Relaxed surfaces of Sc2ZrNi4Si4 (Immm)

Miller indices refer to the conventional cell with roughly a = 3.8 Å, b = 6.4 Å, c = 12.7 Å. A slab's termination, or an adsorbate's site, needn't be the most stable one. Unless it was free, the lattice is the bulk crystal's, which may come from another functional.

A (121) slab (20 Ni, 10 Sc, 20 Si and 5 Zr atoms), relaxed in r2SCAN:
55
Lattice="7.3238 0 0 -2.5249 8.7447 0 0 0 26.0086" pbc="T T F"
Ni 1.389 6.456 7.736
Si 1.96 8.584 7.796
Si 0.874 0.99 7.862
Sc 0.36 3.636 7.949
Ni 6.03 1.473 8.136
Si 2.929 4.923 8.245
Zr 4.329 7.393 8.367
Sc 3.269 2.197 8.476
Ni 5.149 4.382 8.477
Si -0.656 6.037 8.691
Ni -0.091 8.321 8.768
Ni 4.817 0.431 9.995
Si 5.48 2.686 10.026
Si 1.861 3.752 10.273
Sc 1.519 6.502 10.287
Ni -0.362 4.457 10.437
Zr 0.507 1.396 10.617
Ni -1.156 7.084 10.752
Sc 4.261 5.001 10.874
Si 3.924 7.767 10.936
Si 2.838 0.096 11.118
Ni 3.481 2.357 11.251
Ni 5.837 3.224 12.32
Si -0.87 5.48 12.48
Sc 5.028 0.57 12.709
Si 2.857 6.541 12.744
Ni 0.618 7.249 12.824
Zr 1.495 4.189 13.004
Ni 2.373 1.13 13.185
Si 0.134 1.837 13.264
Sc -2.037 7.808 13.299
Si 3.861 2.898 13.529
Ni 4.478 5.155 13.689
Ni -0.49 6.021 14.758
Si 0.153 8.282 14.89
Si 6.391 0.611 15.073
Sc 6.054 3.377 15.135
Ni 4.147 1.295 15.256
Zr 2.484 6.983 15.392
Ni 3.353 3.921 15.571
Sc 1.472 1.876 15.722
Si 1.129 4.626 15.736
Si 4.834 5.692 15.983
Ni -1.826 7.948 16.013
Ni 3.082 0.058 17.24
Si 3.647 2.341 17.317
Ni 5.166 3.997 17.532
Sc -0.279 6.181 17.532
Zr 5.986 0.985 17.642
Si 0.062 3.456 17.763
Ni 4.284 6.905 17.873
Sc 2.631 4.743 18.06
Si 2.117 7.388 18.146
Si -1.494 8.539 18.212
Ni 1.602 1.923 18.273

A (114) slab (20 Ni, 10 Sc, 20 Si and 5 Zr atoms), relaxed in r2SCAN:
55
Lattice="7.4625 0 0 0.1825 9.1001 0 0 0 25.9452" pbc="T T F"
Si 3.437 1.265 7.967
Si 2.793 4.999 8.205
Ni 6.75 7.812 8.191
Sc 5.478 3.159 8.416
Sc 3.878 7.562 8.362
Ni 1.234 6.583 8.48
Zr 0.883 0.819 8.595
Ni 0.69 4.109 8.581
Si 6.541 5.637 8.676
Si 5.555 0.532 8.754
Ni 2.846 3.052 9.346
Ni 4.474 5.276 9.736
Si 1.745 7.977 10.224
Si 0.772 2.749 10.43
Sc 3.597 0.72 10.715
Ni 6.188 1.668 10.722
Ni 6.578 4.354 10.691
Sc 1.814 5.244 10.743
Zr 6.48 7.553 10.719
Si 4.516 3.297 11
Si 3.844 7.085 11.117
Ni 0.896 0.699 11.604
Ni 2.455 2.889 12.065
Si 7.193 5.638 12.524
Si 6.3 0.375 12.687
Ni 4.629 1.975 12.948
Sc 7.275 2.904 12.976
Zr 4.527 5.177 12.973
Sc 1.779 7.45 12.969
Ni 4.425 8.379 12.997
Si 2.571 0.878 13.258
Si 1.862 4.715 13.421
Ni 6.599 7.465 13.88
Ni 0.513 0.554 14.342
Si 5.21 3.269 14.828
Si 4.539 7.057 14.945
Sc 5.275 0.534 15.23
Zr 2.575 2.801 15.226
Sc 7.24 5.109 15.202
Ni 2.867 8.686 15.223
Ni 2.477 6 15.254
Si 0.82 7.605 15.515
Si 7.309 2.377 15.721
Ni 4.581 5.078 16.209
Ni 6.208 7.302 16.6
Si 3.317 0.722 17.192
Si 2.514 4.717 17.269
Zr 0.526 0.435 17.35
Ni 0.901 6.245 17.364
Ni 0.358 3.771 17.465
Sc 3.576 7.195 17.529
Sc 5.176 2.792 17.583
Si 6.261 5.355 17.741
Ni 2.304 2.542 17.754
Si 5.618 9.089 17.978

A (015) slab (20 Ni, 10 Sc, 20 Si and 5 Zr atoms), relaxed in r2SCAN:
55
Lattice="3.8214 0 0 1.9107 17.2192 0 0 0 25.8326" pbc="T T F"
Si 3.821 4.166 7.57
Ni 1.911 15.203 7.717
Sc 1.911 9.874 7.917
Si 1.911 12.931 8.045
Si 3.821 16.358 8.26
Sc 1.911 2.405 8.403
Zr 1.911 5.887 8.354
Ni 3.821 11.663 8.367
Ni 3.821 0.313 8.603
Si 3.821 7.836 8.802
Ni 3.821 13.999 8.86
Ni 3.821 3.969 9.905
Si 3.821 10.023 9.873
Sc 1.911 15.537 10.21
Ni 1.911 0.365 10.377
Si 3.821 1.742 10.368
Zr 1.911 11.896 10.638
Ni 3.821 6.332 10.763
Sc 1.911 8.315 10.84
Si 1.911 4.946 10.861
Si 3.821 13.768 11.229
Ni 1.911 2.689 11.333
Ni 3.821 9.933 12.182
Si 3.821 16.084 12.166
Sc 3.821 4.241 12.672
Si 3.821 7.668 12.687
Ni 1.911 6.295 12.75
Zr 3.821 0.676 12.916
Si 1.911 10.903 13.145
Ni 3.821 12.277 13.082
Sc 1.911 14.331 13.161
Si 1.911 2.487 13.667
Ni 1.911 8.639 13.65
Ni 3.821 15.882 14.5
Si 1.911 4.803 14.603
Sc 3.821 10.256 14.993
Si 3.821 13.626 14.972
Ni 1.911 12.24 15.07
Zr 3.821 6.676 15.195
Ni 1.911 0.987 15.456
Si 1.911 16.83 15.465
Sc 3.821 3.035 15.623
Ni 1.911 14.602 15.928
Si 1.911 8.549 15.96
Ni 1.911 4.572 16.972
Si 1.911 10.735 17.031
Ni 3.821 1.039 17.229
Sc 3.821 16.167 17.429
Ni 1.911 6.908 17.465
Zr 3.821 12.685 17.479
Si 1.911 2.213 17.573
Si 3.821 5.64 17.788
Sc 3.821 8.697 17.916
Ni 3.821 3.369 18.115
Si 1.911 14.405 18.262

A (001) slab (8 Ni, 4 Sc, 8 Si and 2 Zr atoms), relaxed in r2SCAN with the first 8 atoms held:
22
Lattice="3.8214 0 0 0 6.4098 0 0 0 26.0128" pbc="T T F"
Si 1.911 0 11.047
Ni 0 1.263 11.563
Ni 0 5.147 11.563
Sc 1.911 3.205 12.211
Zr 1.911 0 13.802
Si 0 1.964 13.802
Si 0 4.446 13.802
Sc 1.911 3.205 15.393
Si 1.911 1.25 7.46
Si 1.911 5.16 7.46
Zr 0 3.205 7.619
Sc 0 0 8.982
Ni 1.911 1.943 9.746
Ni 1.911 4.467 9.746
Si 0 3.205 10.309
Ni 0 1.261 16.024
Ni 0 5.149 16.024
Si 1.911 0 16.532
Si 0 3.205 17.569
Ni 1.911 1.939 17.701
Ni 1.911 4.471 17.701
Sc 0 0 18.425

A (011) slab (8 Ni, 4 Sc, 8 Si and 2 Zr atoms), relaxed in r2SCAN:
22
Lattice="3.8214 0 0 1.9107 7.0702 0 0 0 24.9942" pbc="T T F"
Sc 1.911 0.111 7.534
Si 3.821 1.988 7.82
Ni 3.821 4.248 7.782
Si 1.911 5.357 8.423
Ni 3.821 0.322 9.498
Zr 1.911 2.882 9.589
Ni 3.821 5.524 9.811
Si 1.911 0.481 10.906
Si 3.821 3.798 11.406
Ni 3.821 1.492 11.76
Sc 1.911 5.779 11.773
Ni 1.911 0.154 13.234
Sc 1.911 2.938 13.221
Si 3.821 4.918 13.588
Si 3.821 1.166 14.089
Ni 3.821 3.192 15.184
Zr 1.911 5.835 15.405
Ni 1.911 1.325 15.496
Si 1.911 3.359 16.572
Ni 3.821 4.469 17.212
Si 3.821 6.729 17.174
Sc 3.821 1.535 17.46

A (101) slab (24 Ni, 12 Sc, 24 Si and 6 Zr atoms), relaxed in r2SCAN:
66
Lattice="7.3238 0 0 -1.7139 11.527 0 0 0 25.9711" pbc="T T F"
Zr 6.603 0.364 7.965
Sc 2.414 2.336 8.016
Sc 5.211 8.154 8.064
Si 0.113 10.702 8.188
Si 4.865 4.721 8.324
Ni 3.88 0.276 8.804
Ni 5.002 2.499 8.808
Ni -0.674 6.021 8.945
Ni 0.417 8.436 8.897
Si 1.063 4.538 9.19
Si 2.653 7.902 9.158
Si 3.646 10.065 9.234
Si -0.05 2.451 9.257
Ni 3.231 4.148 9.938
Ni 4.305 6.439 9.918
Ni -1.397 9.975 9.935
Ni 1.437 0.706 9.974
Si 3.468 1.859 10.403
Si -1.058 7.672 10.447
Sc 1.302 10.041 10.667
Sc 5.898 4.296 10.756
Zr 5.853 0.702 11.14
Zr 1.324 6.493 11.17
Sc 1.296 2.985 11.618
Sc 4.033 8.673 11.601
Si 3.677 5.337 11.931
Si -0.839 11.096 11.949
Ni 2.847 0.77 12.348
Ni 3.964 3.035 12.36
Ni 5.648 6.536 12.378
Ni -0.572 8.82 12.37
Si 6.194 2.719 12.958
Si -0.053 4.986 13.013
Si 1.663 8.511 13.01
Si 2.764 10.72 12.961
Ni 0.492 1.169 13.593
Ni 2.177 4.67 13.611
Ni 3.294 6.934 13.623
Ni 4.999 10.412 13.601
Si 2.464 2.367 14.04
Si 5.266 8.135 14.022
Sc 4.845 4.719 14.353
Sc 0.394 10.558 14.37
Zr 4.816 1.212 14.801
Zr 0.288 7.003 14.831
Sc 0.243 3.409 15.215
Sc 3.125 9.19 15.304
Si 7.199 0.033 15.524
Si 2.673 5.846 15.568
Ni 2.91 3.556 16.033
Ni 4.704 6.999 15.997
Ni 5.824 9.257 16.036
Ni 1.836 1.266 16.053
Si 6.191 5.254 16.714
Si 0.781 9.166 16.737
Si 5.078 3.166 16.781
Si 1.774 11.33 16.814
Ni 6.815 1.683 17.026
Ni 4.01 10.795 17.074
Ni 1.139 5.205 17.164
Ni 2.261 7.429 17.167
Si 1.276 2.984 17.647
Si 4.314 8.529 17.784
Sc -0.784 11.077 17.907
Sc 3.727 5.369 17.955
Zr -0.462 7.34 18.006

A (110) slab (32 Ni, 16 Sc, 32 Si and 8 Zr atoms), relaxed in r2SCAN:
88
Lattice="7.3238 0 0 -0.28 12.8428 0 0 0 28.1294" pbc="T T F"
Sc 0.055 8.921 7.679
Sc 2.989 10.693 7.673
Si 2.624 7.919 8.199
Si 6.479 1.434 8.427
Ni 1.353 1.945 8.445
Ni 1.127 6.238 8.421
Ni 4.845 8.369 8.39
Ni 4.75 12.539 8.425
Si 2.98 0.552 9.034
Si 1.561 4.147 9.09
Si 6.367 6.919 9.137
Si 5.258 10.517 9.118
Zr 3.938 5.566 9.324
Zr 0.258 12.039 9.308
Si 5.389 3.251 9.626
Si 1.58 9.719 9.75
Ni 3.158 2.705 10.053
Ni 6.933 4.931 10.097
Ni 3.215 11.359 10.138
Ni 6.681 9.077 10.164
Sc 5.048 0.753 10.805
Sc 0.437 2.356 10.791
Sc 1.234 7.164 10.769
Sc 3.968 8.764 10.789
Ni 2.385 0.399 11.394
Ni 2.047 4.532 11.407
Ni 5.876 6.806 11.445
Ni 5.553 10.95 11.442
Si 3.635 6.208 11.845
Si -0.142 12.62 11.834
Si 2.674 2.497 12.383
Zr 5.028 3.889 12.373
Si 0.059 5.274 12.395
Si 6.163 8.92 12.443
Zr 1.215 10.313 12.412
Si 3.571 11.736 12.438
Si 6.378 1.62 13.086
Si 2.557 8.025 13.074
Ni 4.148 0.993 13.426
Ni 0.689 3.256 13.42
Ni 0.332 7.388 13.407
Ni 4.177 9.688 13.412
Sc 1.491 0.662 14.051
Sc 2.217 5.445 14.079
Sc 4.981 7.081 14.072
Sc 5.77 11.869 14.057
Ni 3.019 2.851 14.709
Ni 6.884 5.115 14.703
Ni 6.575 9.262 14.717
Ni 3.096 11.562 14.722
Si 4.654 4.488 15.043
Si 0.871 10.925 15.055
Si 3.649 0.834 15.734
Si 1.034 3.611 15.746
Si -0.143 7.214 15.692
Zr 2.213 8.637 15.718
Si 4.588 10.03 15.687
Zr 6.004 2.219 15.756
Si 3.57 6.33 16.295
Si -0.208 12.742 16.285
Ni 1.661 1.575 16.723
Ni 1.323 5.709 16.735
Ni 5.198 8 16.688
Ni 4.876 12.144 16.684
Sc 3.271 3.752 17.339
Sc 5.984 5.355 17.324
Sc 6.783 10.186 17.34
Sc 2.194 11.787 17.361
Ni 4.099 1.176 18.033
Ni 0.213 7.591 17.991
Ni 4.071 9.874 17.965
Ni 0.549 3.402 18.077
Si 1.847 9.231 18.38
Si 5.643 2.856 18.503
Zr 7.094 0.541 18.806
Zr 3.169 6.911 18.821
Si 2.147 1.96 19.04
Si 5.494 8.433 19.012
Si 4.384 12.031 18.993
Si 0.728 5.555 19.095
Ni 2.355 4.162 19.685
Si 4.553 4.674 19.703
Ni 6.002 6.411 19.704
Ni 5.907 10.581 19.739
Ni 2.301 12.712 19.709
Si 0.804 11.031 19.931
Sc 0.439 8.257 20.456
Sc 3.373 10.029 20.45

A (132) slab (24 Ni, 12 Sc, 24 Si and 6 Zr atoms), relaxed in r2SCAN:
66
Lattice="7.3238 0 0 -1.528 11.7865 0 0 0 25.5372" pbc="T T F"
Si 6.451 6.008 7.63
Si 2.822 7.061 7.586
Ni 0.696 7.607 7.735
Sc 5.192 8.437 7.936
Ni 5.903 3.896 8.056
Zr 1.478 4.883 8.466
Ni 4.424 5.92 8.676
Sc 4.889 1.181 8.812
Si 0.123 2.478 8.853
Si 3.841 3.658 9.067
Ni 2.347 1.96 9.185
Si 0.151 9.192 9.335
Si 3.87 10.372 9.276
Ni 1.673 10.956 9.435
Sc -1.065 11.641 9.632
Ni -0.542 6.982 9.709
Zr 2.498 8.105 10.1
Sc 6.03 4.441 10.53
Ni 5.472 9.157 10.531
Ni 3.361 5.11 10.859
Si 1.117 5.816 10.905
Si 4.815 6.908 10.88
Si 2.669 0.655 11.085
Si 6.387 1.75 11.075
Ni 4.158 2.451 11.101
Sc 1.457 3.095 11.401
Ni 0.485 10.205 11.46
Zr 3.509 11.299 11.892
Ni 0.68 0.588 12.316
Sc -0.301 7.693 12.323
Si 2.131 9.04 12.628
Ni 4.364 8.345 12.677
Si 5.848 10.138 12.679
Si 3.656 3.889 12.859
Si 0.049 4.986 12.909
Ni 5.14 5.681 12.861
Ni 3.028 1.652 13.221
Sc 2.481 6.334 13.214
Zr 5.994 2.728 13.645
Ni 1.695 3.821 14.077
Sc 0.723 10.932 14.137
Ni 5.346 11.575 14.436
Si 4.644 0.49 14.462
Si 1.039 1.586 14.453
Si 1.063 8.211 14.632
Si 4.689 7.119 14.657
Ni 6.143 8.916 14.678
Ni 4.031 4.87 15.006
Sc 3.474 9.586 15.008
Zr -0.318 5.922 15.437
Ni 2.722 7.045 15.828
Sc 3.245 2.385 15.905
Ni 0.507 3.071 16.102
Si 2.029 4.835 16.202
Si 5.634 3.655 16.261
Ni 1.361 0.28 16.352
Si 5.663 10.369 16.471
Sc 6.142 1.059 16.725
Si 2.057 11.549 16.684
Ni 5.08 8.107 16.861
Zr 0.701 9.144 17.071
Ni 3.6 10.131 17.481
Sc 4.311 5.589 17.601
Ni 1.484 6.419 17.802
Si 3.053 8.019 17.907
Si -0.642 6.966 17.951
